Relaxed structures: F-43m InSb(110) on I41/a CaZnF4(101)

3 cells of InSb(110) on 3 of CaZnF4(101), with [001] along [11-1]; the film is strained by +4.7% and +0.6% in the plane and −1.5% along its normal. The learned potential PET-MAD placed the film on the substrate, for up to three pairs of terminations. DFT then relaxed up to 6 Å on each side of the interface, with the rest of the substrate held and the rest of the film rigid, and the same atoms of each slab alone.

The interface (24 Ca, 96 F, 30 In, 30 Sb and 24 Zn atoms), relaxed in r2SCAN+rVV10:
204
Lattice="-2.6197 6.0564 0 -13.0985 -6.0564 0 0 0 56" pbc="T T F"
F -14.944 0.296 7.552
F -9.705 0.296 7.552
F -4.465 0.296 7.552
Zn -13.303 -4.359 8.35
Zn -10.684 1.697 8.35
Zn -5.444 1.697 8.35
F -9.412 -2.823 8.4
F -6.793 3.233 8.4
F -1.553 3.233 8.4
F -12.181 -2.785 8.618
F -6.941 -2.785 8.618
F -4.322 3.272 8.618
Ca -13.608 -0.926 8.951
Ca -8.368 -0.926 8.951
Ca -3.129 -0.926 8.951
F -12.272 0.829 9.079
F -7.032 0.829 9.079
F -1.793 0.829 9.079
F -12.245 -5.193 10.11
F -9.625 0.863 10.11
F -4.385 0.863 10.11
Ca -10.717 -3.398 10.202
Ca -8.097 2.659 10.202
Ca -2.857 2.659 10.202
F -11.974 -1.24 10.774
F -6.735 -1.24 10.774
F -4.115 4.817 10.774
F -14.548 -1.706 10.999
F -9.309 -1.706 10.999
F -4.07 -1.706 10.999
Zn -10.753 0.068 11.533
Zn -5.514 0.068 11.533
Zn -0.274 0.068 11.533
F -11.94 1.614 11.74
F -6.7 1.614 11.74
F -1.461 1.614 11.74
F -11.847 -3.398 12.199
F -9.227 2.659 12.199
F -3.988 2.659 12.199
Zn -13.192 -2.021 12.446
Zn -7.952 -2.021 12.446
Zn -5.332 4.036 12.446
F -14.763 0.074 13.025
F -9.524 0.074 13.025
F -4.285 0.074 13.025
F -12.144 -0.588 13.342
F -6.904 -0.588 13.342
F -1.665 -0.588 13.342
Ca -10.479 -4.533 13.739
Ca -7.859 1.524 13.739
Ca -2.62 1.524 13.739
F -14.447 -2.558 13.851
F -9.208 -2.558 13.851
F -6.588 3.498 13.851
F -11.75 -2.912 14.808
F -6.511 -2.912 14.808
F -3.891 3.144 14.808
Ca -10.479 -0.938 14.92
Ca -5.239 -0.938 14.92
Ca -2.62 5.118 14.92
F -11.434 1.173 15.317
F -6.194 1.173 15.317
F -0.955 1.173 15.317
F -14.053 0.512 15.634
F -8.814 0.512 15.634
F -3.575 0.512 15.634
Zn -13.099 -3.4 16.101
Zn -7.859 -3.4 16.101
Zn -5.239 2.657 16.101
F -14.447 -2.086 16.53
F -9.208 -2.086 16.53
F -6.588 3.97 16.53
F -11.75 -1.118 16.853
F -6.511 -1.118 16.853
F -3.891 4.938 16.853
Zn -13.099 0.195 17.282
Zn -7.859 0.195 17.282
Zn -2.62 0.195 17.282
F -12.144 -3.716 17.749
F -9.524 2.34 17.749
F -4.285 2.34 17.749
F -9.524 -4.378 18.066
F -6.904 1.679 18.066
F -1.665 1.679 18.066
Ca -10.479 -2.266 18.463
Ca -5.239 -2.266 18.463
Ca -2.62 3.79 18.463
F -14.447 -0.292 18.575
F -9.208 -0.292 18.575
F -3.968 -0.292 18.575
F -11.75 -0.646 19.532
F -6.511 -0.646 19.532
F -3.891 5.41 19.532
Ca -13.099 -4.728 19.644
Ca -10.479 1.328 19.644
Ca -5.239 1.328 19.644
F -14.053 -2.617 20.041
F -8.814 -2.617 20.041
F -6.194 3.44 20.041
F -11.434 -3.278 20.358
F -8.814 2.778 20.358
F -3.575 2.778 20.358
Zn -13.019 -1.216 20.887
Zn -7.828 -1.154 20.856
Zn -5.177 4.871 20.904
F -14.306 0.203 21.196
F -3.902 0.152 21.224
F -9.093 0.255 21.252
F -6.418 1.227 21.685
F -1.144 1.196 21.657
F -11.606 1.294 21.691
Zn -7.737 2.633 21.933
Zn -2.47 2.589 21.901
Zn -10.369 -3.412 21.961
F -6.633 -1.49 22.333
F -11.83 -1.455 22.379
F -3.919 4.577 22.411
F -14.4 -2.103 22.617
F -9.253 -2.013 22.718
F -6.532 3.964 22.668
Ca -15.388 0.034 23.144
Ca -5.092 -0.025 23.244
Ca -10.272 0.087 23.197
F -3.772 1.925 23.22
F -11.618 -4.003 23.306
F -8.835 2.21 23.519
Ca -4.922 3.665 24.286
Ca -12.961 -2.494 24.398
Ca -7.705 -2.224 24.378
F -0.874 1.422 24.427
F -3.055 -0.308 24.455
F -8.354 -0.024 24.513
F -11.295 1.665 24.503
F -6.109 1.762 24.52
F -13.789 -0.357 24.671
F -5.76 -1.32 24.906
F -11.257 -1.044 24.94
F -2.71 3.462 24.891
Zn -2.66 1.516 25.107
Zn -7.859 1.635 25.368
Zn -12.287 0.439 25.699
F -8.827 -1.99 26.251
F -13.093 -3.157 26.5
F -3.951 1.246 26.493
Sb -3.772 5.052 27.453
Sb -8.154 3.054 27.559
In -3.892 -0.474 27.881
In -12.944 -4.582 28.035
Sb -12.725 1.165 28.037
In -8.336 -2.693 28.118
In -3.353 3.692 29.921
Sb -4.773 1.136 30.037
In -7.579 1.611 29.968
Sb -13.628 -2.88 30.137
Sb -9.104 -0.843 30.074
In -11.96 -0.568 30.094
In -12.845 -4.498 32.308
In -8.479 -2.479 32.308
In -4.112 -0.46 32.308
Sb -12.623 1.112 32.307
Sb -8.257 3.131 32.307
Sb -3.891 5.15 32.307
Sb -13.497 -2.926 34.58
Sb -9.131 -0.907 34.58
In -11.972 -0.46 34.581
Sb -4.764 1.112 34.58
In -7.605 1.559 34.581
In -3.239 3.578 34.581
In -12.845 -4.498 36.853
In -8.479 -2.479 36.853
In -4.112 -0.46 36.853
Sb -12.623 1.112 36.853
Sb -8.257 3.131 36.853
Sb -3.891 5.15 36.853
Sb -13.497 -2.926 39.126
Sb -9.131 -0.907 39.126
In -11.972 -0.46 39.126
Sb -4.764 1.112 39.126
In -7.605 1.559 39.126
In -3.239 3.578 39.126
In -12.845 -4.498 41.399
In -8.479 -2.479 41.399
In -4.112 -0.46 41.399
Sb -12.623 1.112 41.399
Sb -8.257 3.131 41.399
Sb -3.891 5.15 41.399
Sb -13.497 -2.926 43.672
Sb -9.131 -0.907 43.672
In -11.972 -0.46 43.672
Sb -4.764 1.112 43.672
In -7.605 1.559 43.672
In -3.239 3.578 43.672
Sb -12.643 1.158 45.924
Sb -8.277 3.177 45.924
Sb -3.911 5.196 45.924
In -12.858 -4.463 45.994
In -8.492 -2.444 45.994
In -4.126 -0.426 45.994
In -11.769 -0.888 47.639
In -7.403 1.131 47.639
In -3.037 3.15 47.639
Sb -13.41 -3.084 48.433
Sb -9.044 -1.066 48.433
Sb -4.677 0.953 48.433

The strained slab of F-43m InSb(110) alone (30 In and 30 Sb atoms), relaxed in r2SCAN+rVV10:
60
Lattice="-2.6197 6.0564 0 -13.0985 -6.0564 0 0 0 34.56" pbc="T T F"
Sb -12.476 0.906 6.839
Sb -8.108 2.922 6.835
Sb -3.743 4.941 6.836
In -12.587 -4.968 7.634
In -8.218 -2.951 7.633
In -3.854 -0.931 7.633
Sb -13.444 -2.915 9.349
Sb -9.078 -0.895 9.348
In -11.909 -0.457 9.28
Sb -4.711 1.123 9.348
In -7.541 1.563 9.279
In -3.176 3.581 9.278
In -12.779 -4.531 11.599
In -8.412 -2.512 11.599
In -4.046 -0.493 11.599
Sb -12.557 1.079 11.598
Sb -8.191 3.098 11.598
Sb -3.825 5.116 11.598
Sb -13.431 -2.959 13.871
Sb -9.064 -0.94 13.871
In -11.905 -0.493 13.872
Sb -4.698 1.079 13.871
In -7.539 1.526 13.872
In -3.173 3.544 13.872
In -12.779 -4.531 16.145
In -8.412 -2.512 16.145
In -4.046 -0.493 16.145
Sb -12.557 1.079 16.144
Sb -8.191 3.098 16.144
Sb -3.825 5.116 16.144
Sb -13.431 -2.959 18.417
Sb -9.064 -0.94 18.417
In -11.905 -0.493 18.418
Sb -4.698 1.079 18.417
In -7.539 1.526 18.418
In -3.173 3.544 18.418
In -12.779 -4.531 20.691
In -8.412 -2.512 20.691
In -4.046 -0.493 20.691
Sb -12.557 1.079 20.69
Sb -8.191 3.098 20.69
Sb -3.825 5.116 20.69
Sb -13.431 -2.959 22.963
Sb -9.064 -0.94 22.963
In -11.905 -0.493 22.963
Sb -4.698 1.079 22.963
In -7.539 1.526 22.963
In -3.173 3.544 22.963
Sb -12.577 1.125 25.215
Sb -8.211 3.144 25.215
Sb -3.845 5.163 25.215
In -12.792 -4.496 25.285
In -8.426 -2.478 25.285
In -4.06 -0.459 25.285
In -11.703 -0.921 26.931
In -7.337 1.098 26.931
In -2.97 3.117 26.931
Sb -13.344 -3.117 27.725
Sb -8.977 -1.099 27.725
Sb -4.611 0.92 27.725

The interface (24 Ca, 96 F, 30 In, 30 Sb and 24 Zn atoms), relaxed in r2SCAN+rVV10:
204
Lattice="-2.6197 6.0564 0 -13.0985 -6.0564 0 0 0 56" pbc="T T F"
F -14.973 -1.059 7.469
F -9.734 -1.059 7.469
F -4.494 -1.059 7.469
Ca -13.535 0.522 8.015
Ca -8.296 0.522 8.015
Ca -3.056 0.522 8.015
F -11.918 -3.491 8.204
F -9.298 2.566 8.204
F -4.059 2.566 8.204
F -9.353 -3.966 8.4
F -6.733 2.09 8.4
F -1.494 2.09 8.4
Zn -10.636 -2.129 8.797
Zn -5.397 -2.129 8.797
Zn -2.777 3.927 8.797
F -12.126 -0.798 9.107
F -6.886 -0.798 9.107
F -4.267 5.258 9.107
Zn -13.287 -4.041 9.854
F -14.641 0.466 9.861
F -9.402 0.466 9.861
F -4.162 0.466 9.861
Zn -10.668 2.015 9.854
Zn -5.428 2.015 9.854
F -9.53 -2.209 10.411
F -6.91 3.847 10.411
F -1.671 3.847 10.411
F -12.176 -2.844 10.897
F -6.936 -2.844 10.897
F -4.316 3.213 10.897
F -11.886 1.248 11.204
F -6.647 1.248 11.204
F -1.407 1.248 11.204
Ca -13.126 -0.725 11.274
Ca -7.887 -0.725 11.274
Ca -2.647 -0.725 11.274
Ca -10.481 -3.218 12.421
Ca -7.862 2.838 12.421
Ca -2.622 2.838 12.421
F -11.645 -5.202 12.452
F -9.025 0.855 12.452
F -3.786 0.855 12.452
F -11.434 -1.093 12.814
F -6.194 -1.093 12.814
F -3.575 4.963 12.814
F -14.053 -1.754 13.131
F -8.814 -1.754 13.131
F -6.194 4.302 13.131
Zn -13.099 -5.666 13.598
Zn -10.479 0.39 13.598
Zn -5.239 0.39 13.598
F -11.827 1.704 14.027
F -6.588 1.704 14.027
F -1.348 1.704 14.027
F -11.75 -3.384 14.35
F -9.13 2.672 14.35
F -3.891 2.672 14.35
Zn -13.099 -2.071 14.779
Zn -7.859 -2.071 14.779
Zn -5.239 3.985 14.779
F -14.763 0.074 15.246
F -9.524 0.074 15.246
F -4.285 0.074 15.246
F -12.144 -0.588 15.563
F -6.904 -0.588 15.563
F -1.665 -0.588 15.563
Ca -10.479 -4.533 15.96
Ca -7.859 1.524 15.96
Ca -2.62 1.524 15.96
F -14.447 -2.558 16.072
F -9.208 -2.558 16.072
F -6.588 3.498 16.072
F -11.75 -2.912 17.029
F -6.511 -2.912 17.029
F -3.891 3.144 17.029
Ca -10.479 -0.938 17.141
Ca -5.239 -0.938 17.141
Ca -2.62 5.118 17.141
F -11.434 1.173 17.538
F -6.194 1.173 17.538
F -0.955 1.173 17.538
F -14.053 0.512 17.855
F -8.814 0.512 17.855
F -3.575 0.512 17.855
Zn -13.099 -3.4 18.322
Zn -7.859 -3.4 18.322
Zn -5.239 2.657 18.322
F -14.447 -2.086 18.751
F -9.208 -2.086 18.751
F -6.588 3.97 18.751
F -11.75 -1.118 19.074
F -6.511 -1.118 19.074
F -3.891 4.938 19.074
Zn -13.099 0.195 19.503
Zn -7.859 0.195 19.503
Zn -2.62 0.195 19.503
F -12.144 -3.716 19.969
F -9.524 2.34 19.969
F -4.285 2.34 19.969
F -9.524 -4.378 20.287
F -6.904 1.679 20.287
F -1.665 1.679 20.287
F -4.096 -0.249 20.624
Ca -10.477 -2.26 20.676
Ca -5.24 -2.244 20.677
F -14.524 -0.273 20.679
F -9.254 -0.278 20.728
Ca -2.617 3.806 20.684
Ca -13.067 -4.744 21.822
Ca -5.222 1.349 21.81
F -11.666 -0.672 21.925
F -6.453 -0.63 21.895
Ca -10.436 1.31 21.854
F -3.824 5.405 21.9
F -8.751 -2.64 22.12
F -6.135 3.462 22.136
F -13.993 -2.609 22.189
F -3.554 2.811 22.648
F -11.393 -3.3 22.678
F -8.807 2.805 22.661
Zn -7.733 -1.364 23.168
F -3.703 0.179 23.184
Zn -5.094 4.669 23.229
Zn -12.918 -1.398 23.259
F -14.145 0.178 23.294
F -8.919 0.242 23.403
F -0.959 1.381 23.946
F -11.433 1.313 24.032
F -6.397 1.436 23.987
Zn -10.315 -3.452 24.275
Zn -2.449 2.696 24.252
Zn -7.817 2.783 24.335
F -6.416 -1.526 24.641
F -9.043 -2.022 24.668
F -11.604 -1.604 24.709
F -3.798 4.547 24.685
F -14.295 -1.969 24.837
F -6.474 4.127 24.812
Ca -4.901 0.142 24.995
Ca -15.365 0.011 25.091
Ca -10.082 -0.035 25.212
F -3.46 1.722 25.535
F -11.032 -4.64 25.741
F -8.839 1.938 25.941
Sb -9.434 -2.294 27.72
Sb -0.875 1.673 27.693
In -6.667 -2.951 27.977
Sb -5.08 -0.593 27.951
In -11.146 -4.512 28.145
In -2.317 -0.665 28.462
Sb -12.86 -0.5 30.03
Sb -8.552 1.402 30.134
In -14.342 -3.001 30.158
In -10.022 -1.059 30.167
In -5.74 0.962 30.182
Sb -4.097 3.365 30.192
Sb -9.371 -2.61 32.426
Sb -5.005 -0.591 32.426
In -13.516 0.981 32.426
Sb -0.639 1.427 32.426
In -9.15 2.999 32.426
In -4.783 5.018 32.426
In -14.389 -3.057 34.699
In -10.023 -1.038 34.699
Sb -12.864 -0.591 34.699
In -5.657 0.981 34.699
Sb -8.498 1.427 34.699
Sb -4.132 3.446 34.699
Sb -9.371 -2.61 36.972
Sb -5.005 -0.591 36.972
In -13.516 0.981 36.972
Sb -0.639 1.427 36.972
In -9.15 2.999 36.972
In -4.783 5.018 36.972
In -14.389 -3.057 39.245
In -10.023 -1.038 39.245
Sb -12.864 -0.591 39.245
In -5.657 0.981 39.245
Sb -8.498 1.427 39.245
Sb -4.132 3.446 39.245
Sb -9.371 -2.61 41.518
Sb -5.005 -0.591 41.518
In -13.516 0.981 41.518
Sb -0.639 1.427 41.518
In -9.15 2.999 41.518
In -4.783 5.018 41.518
In -14.389 -3.057 43.791
In -10.023 -1.038 43.791
Sb -12.864 -0.591 43.791
In -5.657 0.981 43.791
Sb -8.498 1.427 43.791
Sb -4.132 3.446 43.791
Sb -9.351 -2.657 46.042
Sb -4.985 -0.638 46.042
Sb -0.619 1.381 46.042
In -13.502 0.946 46.113
In -9.136 2.965 46.113
In -4.77 4.984 46.113
In -10.225 -0.61 47.758
In -5.859 1.408 47.758
In -1.493 3.427 47.758
Sb -12.951 -0.433 48.552
Sb -8.585 1.586 48.552
Sb -4.218 3.605 48.552
